Relaxed surfaces of Hf2Ge3Si (Amm2)

Miller indices refer to the conventional cell with roughly a = 3.7 Å, b = 3.8 Å, c = 14.9 Å. A slab's termination, or an adsorbate's site, needn't be the most stable one. Unless it was free, the lattice is the bulk crystal's, which may come from another functional.

A (102) slab (9 Ge, 6 Hf and 3 Si atoms), relaxed in RPBE with the first 11 atoms held:
18
Lattice="3.834 0 0 1.917 8.3902 0 0 0 24.2103" pbc="T T F"
Ge 3.834 6.291 6.272
Ge 3.834 2.466 6.452
Hf 1.917 8.084 7.421
Hf 1.917 4.592 7.637
Ge 1.917 1.758 8.129
Si 3.834 6.567 8.709
Ge 3.834 4.249 9.625
Ge 3.834 0.81 10.006
Hf 1.917 6.384 10.702
Hf 1.917 2.769 10.995
Ge 3.834 8.339 11.689
Si 3.834 4.997 12.134
Ge 3.834 2.594 12.944
Ge 1.917 7.429 13.596
Hf 1.917 4.593 14.06
Hf 1.917 1.096 14.339
Ge 3.834 6.697 15.264
Si 3.834 2.882 15.352

A (102) slab with H added as an adsorbate (18 Ge, 1 H, 12 Hf and 6 Si atoms), relaxed in RPBE with the first 22 atoms held:
37
Lattice="7.668 0 0 1.917 8.3902 0 0 0 24.2103" pbc="T T F"
Si 3.834 2.875 6.365
Si 7.668 2.875 6.365
Ge 3.834 6.677 6.455
Ge 7.668 6.677 6.455
Hf 1.917 1.078 7.366
Hf 5.751 1.078 7.366
Hf 1.917 4.575 7.671
Hf 5.751 4.575 7.671
Ge 1.917 7.408 8.125
Ge 5.751 7.408 8.125
Ge 3.834 2.559 8.767
Ge 7.668 2.559 8.767
Si 3.834 4.93 9.625
Si 7.668 4.93 9.625
Ge 3.834 8.339 10.021
Ge 7.668 8.339 10.021
Hf 1.917 2.769 10.715
Hf 5.751 2.769 10.715
Hf 1.917 6.384 11.008
Hf 5.751 6.384 11.008
Ge 3.834 0.81 11.704
Ge 7.668 0.81 11.704
Ge 3.835 4.229 12.107
Ge 7.669 4.217 12.124
Si 7.67 6.543 13.01
Si 3.835 6.566 13.002
Ge 1.944 1.728 13.546
Ge 5.731 1.724 13.546
Hf 1.95 4.577 14.109
Hf 5.727 4.579 14.105
Hf 1.915 8.073 14.265
Hf 5.751 8.065 14.277
Ge 7.666 2.616 15.109
Ge 3.828 2.443 15.252
Ge 3.829 6.29 15.453
Ge 7.671 6.295 15.463
H 7.676 1.172 15.943

A (102) slab with H added as an adsorbate (18 Ge, 1 H, 12 Hf and 6 Si atoms), relaxed in RPBE with the first 22 atoms held:
37
Lattice="7.668 0 0 1.917 8.3902 0 0 0 24.2103" pbc="T T F"
Ge 3.834 6.291 6.272
Ge 7.668 6.291 6.272
Ge 3.834 2.466 6.452
Ge 7.668 2.466 6.452
Hf 1.917 8.084 7.421
Hf 5.751 8.084 7.421
Hf 1.917 4.592 7.637
Hf 5.751 4.592 7.637
Ge 1.917 1.758 8.129
Ge 5.751 1.758 8.129
Si 3.834 6.567 8.709
Si 7.668 6.567 8.709
Ge 3.834 4.249 9.625
Ge 7.668 4.249 9.625
Ge 3.834 0.81 10.006
Ge 7.668 0.81 10.006
Hf 1.917 6.384 10.702
Hf 5.751 6.384 10.702
Hf 1.917 2.769 10.995
Hf 5.751 2.769 10.995
Ge 3.834 8.339 11.689
Ge 7.668 8.339 11.689
Si 3.832 4.986 12.106
Si 7.666 4.989 12.15
Ge 3.832 2.588 12.942
Ge 7.668 2.603 12.972
Ge 1.913 7.432 13.562
Ge 5.749 7.434 13.6
Hf 1.971 4.616 14.07
Hf 5.686 4.616 14.071
Hf 1.916 1.099 14.296
Hf 5.755 1.094 14.285
Ge 3.822 6.738 15.259
Ge 7.688 6.721 15.266
Si 3.834 2.864 15.356
Si 7.663 3.174 15.401
H 7.655 1.527 15.579

A (102) slab with H added as an adsorbate (18 Ge, 1 H, 12 Hf and 6 Si atoms), relaxed in RPBE with the first 22 atoms held:
37
Lattice="7.668 0 0 1.917 8.3902 0 0 0 24.2103" pbc="T T F"
Ge 3.834 6.291 6.272
Ge 7.668 6.291 6.272
Ge 3.834 2.466 6.452
Ge 7.668 2.466 6.452
Hf 1.917 8.084 7.421
Hf 5.751 8.084 7.421
Hf 1.917 4.592 7.637
Hf 5.751 4.592 7.637
Ge 1.917 1.758 8.129
Ge 5.751 1.758 8.129
Si 3.834 6.567 8.709
Si 7.668 6.567 8.709
Ge 3.834 4.249 9.625
Ge 7.668 4.249 9.625
Ge 3.834 0.81 10.006
Ge 7.668 0.81 10.006
Hf 1.917 6.384 10.702
Hf 5.751 6.384 10.702
Hf 1.917 2.769 10.995
Hf 5.751 2.769 10.995
Ge 3.834 8.339 11.689
Ge 7.668 8.339 11.689
Si 7.667 4.942 12.11
Si 3.832 4.952 12.127
Ge 3.834 2.573 12.947
Ge 7.666 2.557 12.943
Ge 1.89 7.43 13.542
Ge 5.769 7.433 13.543
Hf 1.885 4.582 14.079
Hf 5.775 4.579 14.076
Hf 1.916 1.084 14.325
Hf 5.753 1.086 14.331
Ge 3.836 6.515 15.097
Ge 7.671 6.687 15.247
Si 3.828 2.86 15.362
Si 7.672 2.869 15.358
H 3.828 7.961 15.944

A (102) slab with H added as an adsorbate (18 Ge, 1 H, 12 Hf and 6 Si atoms), relaxed in RPBE with the first 22 atoms held:
37
Lattice="7.668 0 0 1.917 8.3902 0 0 0 24.2103" pbc="T T F"
Ge 3.834 6.291 6.272
Ge 7.668 6.291 6.272
Ge 3.834 2.466 6.452
Ge 7.668 2.466 6.452
Hf 1.917 8.084 7.421
Hf 5.751 8.084 7.421
Hf 1.917 4.592 7.637
Hf 5.751 4.592 7.637
Ge 1.917 1.758 8.129
Ge 5.751 1.758 8.129
Si 3.834 6.567 8.709
Si 7.668 6.567 8.709
Ge 3.834 4.249 9.625
Ge 7.668 4.249 9.625
Ge 3.834 0.81 10.006
Ge 7.668 0.81 10.006
Hf 1.917 6.384 10.702
Hf 5.751 6.384 10.702
Hf 1.917 2.769 10.995
Hf 5.751 2.769 10.995
Ge 3.834 8.339 11.689
Ge 7.668 8.339 11.689
Si 3.829 4.995 12.139
Si 7.671 4.995 12.113
Ge 7.67 2.584 12.938
Ge 3.829 2.618 13.008
Ge 1.907 7.412 13.619
Ge 5.755 7.428 13.559
Hf 1.876 4.602 14.025
Hf 5.784 4.606 14.015
Hf 1.916 1.057 14.334
Hf 5.751 1.079 14.333
Ge 3.849 6.645 15.218
Si 7.67 2.859 15.347
Ge 7.654 6.682 15.252
Si 3.829 2.681 15.515
H 3.834 3.622 16.701
